Relaxed structures: Rb2AgRhH6

In Rb2AgRhH6, every Rb atom was replaced by K, Cs or Tl. Each began in the structure of Rb2AgRhH6, and the atoms and the lattice relaxed within its symmetry.

Rb2AgRhH6 (P-3m1), relaxed in HSE06 (our DFT code):
{"group": "P-3m1", "cell": {"a": 6.031, "c": 5.343}, "sites": [["Ag", "1b", 0, 0, 0.5], ["H", "6i", 0.1312, 0.2624, 0.822], ["Rb", "2d", "1/3", "2/3", 0.2176], ["Rh", "1a", 0, 0, 0]]}

Rb2AgRhH6 (P-3m1), relaxed in LAK (VASP):
{"group": "P-3m1", "cell": {"a": 5.983, "c": 5.411}, "sites": [["Ag", "1b", 0, 0, 0.5], ["H", "6i", 0.1341, 0.2682, 0.8203], ["Rb", "2d", "1/3", "2/3", 0.2261], ["Rh", "1a", 0, 0, 0]]}

Rb2AgRhH6 (P-3m1), relaxed in OFR2 (VASP):
{"group": "P-3m1", "cell": {"a": 5.885, "c": 5.269}, "sites": [["Ag", "1b", 0, 0, 0.5], ["H", "6i", 0.1353, 0.2706, 0.8192], ["Rb", "2d", "1/3", "2/3", 0.2345], ["Rh", "1a", 0, 0, 0]]}

Rb2AgRhH6 (P-3m1), relaxed in HISS (our DFT code):
{"group": "P-3m1", "cell": {"a": 6.001, "c": 5.34}, "sites": [["Ag", "1b", 0, 0, 0.5], ["H", "6i", 0.1313, 0.2626, 0.8214], ["Rb", "2d", "1/3", "2/3", 0.2159], ["Rh", "1a", 0, 0, 0]]}

Rb2AgRhH6 (P-3m1), relaxed in WC (SIESTA):
{"group": "P-3m1", "cell": {"a": 5.91, "c": 5.276}, "sites": [["Ag", "1b", 0, 0, 0.5], ["H", "6i", 0.1342, 0.2684, 0.8163], ["Rb", "2d", "1/3", "2/3", 0.23], ["Rh", "1a", 0, 0, 0]]}

K2AgRhH6 (P-3m1), relaxed in PBEsol (our DFT code):
{"group": "P-3m1", "cell": {"a": 5.689, "c": 5.262}, "sites": [["Ag", "1b", 0, 0, 0.5], ["H", "6i", 0.1386, 0.2772, 0.8168], ["K", "2d", "1/3", "2/3", 0.2114], ["Rh", "1a", 0, 0, 0]]}

K2AgRhH6 (P-3m1), relaxed in r2SCAN (our DFT code):
{"group": "P-3m1", "cell": {"a": 5.719, "c": 5.306}, "sites": [["Ag", "1b", 0, 0, 0.5], ["H", "6i", 0.1385, 0.277, 0.82], ["K", "2d", "1/3", "2/3", 0.2126], ["Rh", "1a", 0, 0, 0]]}

K2AgRhH6 (P-3m1), relaxed in LAK (VASP):
{"group": "P-3m1", "cell": {"a": 5.728, "c": 5.418}, "sites": [["Ag", "1b", 0, 0, 0.5], ["H", "6i", 0.1396, 0.2791, 0.8201], ["K", "2d", "1/3", "2/3", 0.2029], ["Rh", "1a", 0, 0, 0]]}

K2AgRhH6 (P-3m1), relaxed in HISS (our DFT code):
{"group": "P-3m1", "cell": {"a": 5.762, "c": 5.342}, "sites": [["Ag", "1b", 0, 0, 0.5], ["H", "6i", 0.1364, 0.2728, 0.8212], ["K", "2d", "1/3", "2/3", 0.197], ["Rh", "1a", 0, 0, 0]]}

K2AgRhH6 (P-3m1), relaxed in WC (SIESTA):
{"group": "P-3m1", "cell": {"a": 5.678, "c": 5.277}, "sites": [["Ag", "1b", 0, 0, 0.5], ["H", "6i", 0.1395, 0.2789, 0.816], ["K", "2d", "1/3", "2/3", 0.2123], ["Rh", "1a", 0, 0, 0]]}

Cs2AgRhH6 (P-3m1), relaxed in PBEsol (our DFT code):
{"group": "P-3m1", "cell": {"a": 6.19, "c": 5.259}, "sites": [["Ag", "1b", 0, 0, 0.5], ["Cs", "2d", "1/3", "2/3", 0.2539], ["H", "6i", 0.1281, 0.2561, 0.8181], ["Rh", "1a", 0, 0, 0]]}

Cs2AgRhH6 (P-3m1), relaxed in r2SCAN (our DFT code):
{"group": "P-3m1", "cell": {"a": 6.267, "c": 5.307}, "sites": [["Ag", "1b", 0, 0, 0.5], ["Cs", "2d", "1/3", "2/3", 0.2582], ["H", "6i", 0.1271, 0.2542, 0.8214], ["Rh", "1a", 0, 0, 0]]}

Cs2AgRhH6 (P-3m1), relaxed in LAK (VASP):
{"group": "P-3m1", "cell": {"a": 6.314, "c": 5.413}, "sites": [["Ag", "1b", 0, 0, 0.5], ["Cs", "2d", "1/3", "2/3", 0.2535], ["H", "6i", 0.1275, 0.255, 0.821], ["Rh", "1a", 0, 0, 0]]}

Cs2AgRhH6 (P-3m1), relaxed in OFR2 (VASP):
{"group": "P-3m1", "cell": {"a": 6.163, "c": 5.268}, "sites": [["Ag", "1b", 0, 0, 0.5], ["Cs", "2d", "1/3", "2/3", 0.2589], ["H", "6i", 0.1295, 0.259, 0.8201], ["Rh", "1a", 0, 0, 0]]}

Cs2AgRhH6 (P-3m1), relaxed in HISS (our DFT code):
{"group": "P-3m1", "cell": {"a": 6.287, "c": 5.338}, "sites": [["Ag", "1b", 0, 0, 0.5], ["Cs", "2d", "1/3", "2/3", 0.239], ["H", "6i", 0.1257, 0.2514, 0.822], ["Rh", "1a", 0, 0, 0]]}

Cs2AgRhH6 (P-3m1), relaxed in WC (SIESTA):
{"group": "P-3m1", "cell": {"a": 6.157, "c": 5.273}, "sites": [["Ag", "1b", 0, 0, 0.5], ["Cs", "2d", "1/3", "2/3", 0.2521], ["H", "6i", 0.1292, 0.2584, 0.817], ["Rh", "1a", 0, 0, 0]]}

Tl2AgRhH6 (P-3m1), unstable to distortion according to a learned potential, relaxed in PBEsol (our DFT code):
{"group": "P-3m1", "cell": {"a": 5.386, "c": 5.262}, "sites": [["Ag", "1b", 0, 0, 0.5], ["H", "6i", 0.148, 0.296, 0.8215], ["Rh", "1a", 0, 0, 0], ["Tl", "2d", "1/3", "2/3", 0.2667]]}

Tl2AgRhH6 (P-3m1), unstable to distortion according to a learned potential, relaxed in r2SCAN (our DFT code):
{"group": "P-3m1", "cell": {"a": 5.531, "c": 5.313}, "sites": [["Ag", "1b", 0, 0, 0.5], ["H", "6i", 0.1437, 0.2875, 0.8234], ["Rh", "1a", 0, 0, 0], ["Tl", "2d", "1/3", "2/3", 0.2565]]}

Tl2AgRhH6 (P-3m1), unstable to distortion according to a learned potential, relaxed in LAK (VASP):
{"group": "P-3m1", "cell": {"a": 5.752, "c": 5.426}, "sites": [["Ag", "1b", 0, 0, 0.5], ["H", "6i", 0.1388, 0.2775, 0.8212], ["Rh", "1a", 0, 0, 0], ["Tl", "2d", "1/3", "2/3", 0.2383]]}

Tl2AgRhH6 (P-3m1), unstable to distortion according to a learned potential, relaxed in OFR2 (VASP):
{"group": "P-3m1", "cell": {"a": 5.437, "c": 5.275}, "sites": [["Ag", "1b", 0, 0, 0.5], ["H", "6i", 0.1466, 0.2933, 0.8224], ["Rh", "1a", 0, 0, 0], ["Tl", "2d", "1/3", "2/3", 0.2619]]}

Tl2AgRhH6 (P-3m1), unstable to distortion according to a learned potential, relaxed in HISS (our DFT code):
{"group": "P-3m1", "cell": {"a": 5.569, "c": 5.338}, "sites": [["Ag", "1b", 0, 0, 0.5], ["H", "6i", 0.1421, 0.2842, 0.8249], ["Rh", "1a", 0, 0, 0], ["Tl", "2d", "1/3", "2/3", 0.2437]]}

Tl2AgRhH6 (P-3m1), unstable to distortion according to a learned potential, relaxed in WC (SIESTA):
{"group": "P-3m1", "cell": {"a": 5.382, "c": 5.283}, "sites": [["Ag", "1b", 0, 0, 0.5], ["H", "6i", 0.1489, 0.2978, 0.8212], ["Rh", "1a", 0, 0, 0], ["Tl", "2d", "1/3", "2/3", 0.2656]]}

K2AgRhH6 (P-3m1), held on the lattice of Rb2AgRhH6, relaxed in HSE06 (our DFT code):
{"group": "P-3m1", "cell": {"a": 6.031, "c": 5.343}, "sites": [["Ag", "1b", 0, 0, 0.5], ["H", "6i", 0.1312, 0.2625, 0.822], ["K", "2d", "1/3", "2/3", 0.182], ["Rh", "1a", 0, 0, 0]]}

K2AgRhH6 (P-3m1), held on the lattice of Rb2AgRhH6, relaxed in PBEsol (our DFT code):
{"group": "P-3m1", "cell": {"a": 5.926, "c": 5.262}, "sites": [["Ag", "1b", 0, 0, 0.5], ["H", "6i", 0.1332, 0.2665, 0.8165], ["K", "2d", "1/3", "2/3", 0.1956], ["Rh", "1a", 0, 0, 0]]}

K2AgRhH6 (P-3m1), held on the lattice of Rb2AgRhH6, relaxed in r2SCAN (our DFT code):
{"group": "P-3m1", "cell": {"a": 5.968, "c": 5.305}, "sites": [["Ag", "1b", 0, 0, 0.5], ["H", "6i", 0.133, 0.2661, 0.8201], ["K", "2d", "1/3", "2/3", 0.1961], ["Rh", "1a", 0, 0, 0]]}

K2AgRhH6 (P-3m1), held on the lattice of Rb2AgRhH6, relaxed in LAK (VASP):
{"group": "P-3m1", "cell": {"a": 5.983, "c": 5.411}, "sites": [["Ag", "1b", 0, 0, 0.5], ["H", "6i", 0.1342, 0.2684, 0.8206], ["K", "2d", "1/3", "2/3", 0.1857], ["Rh", "1a", 0, 0, 0]]}

K2AgRhH6 (P-3m1), held on the lattice of Rb2AgRhH6, relaxed in OFR2 (VASP):
{"group": "P-3m1", "cell": {"a": 5.887, "c": 5.269}, "sites": [["Ag", "1b", 0, 0, 0.5], ["H", "6i", 0.1352, 0.2703, 0.8188], ["K", "2d", "1/3", "2/3", 0.1975], ["Rh", "1a", 0, 0, 0]]}

K2AgRhH6 (P-3m1), held on the lattice of Rb2AgRhH6, relaxed in HISS (our DFT code):
{"group": "P-3m1", "cell": {"a": 6.001, "c": 5.34}, "sites": [["Ag", "1b", 0, 0, 0.5], ["H", "6i", 0.1314, 0.2628, 0.8217], ["K", "2d", "1/3", "2/3", 0.1803], ["Rh", "1a", 0, 0, 0]]}

K2AgRhH6 (P-3m1), held on the lattice of Rb2AgRhH6, relaxed in WC (SIESTA):
{"group": "P-3m1", "cell": {"a": 5.911, "c": 5.276}, "sites": [["Ag", "1b", 0, 0, 0.5], ["H", "6i", 0.1341, 0.2683, 0.8158], ["K", "2d", "1/3", "2/3", 0.197], ["Rh", "1a", 0, 0, 0]]}
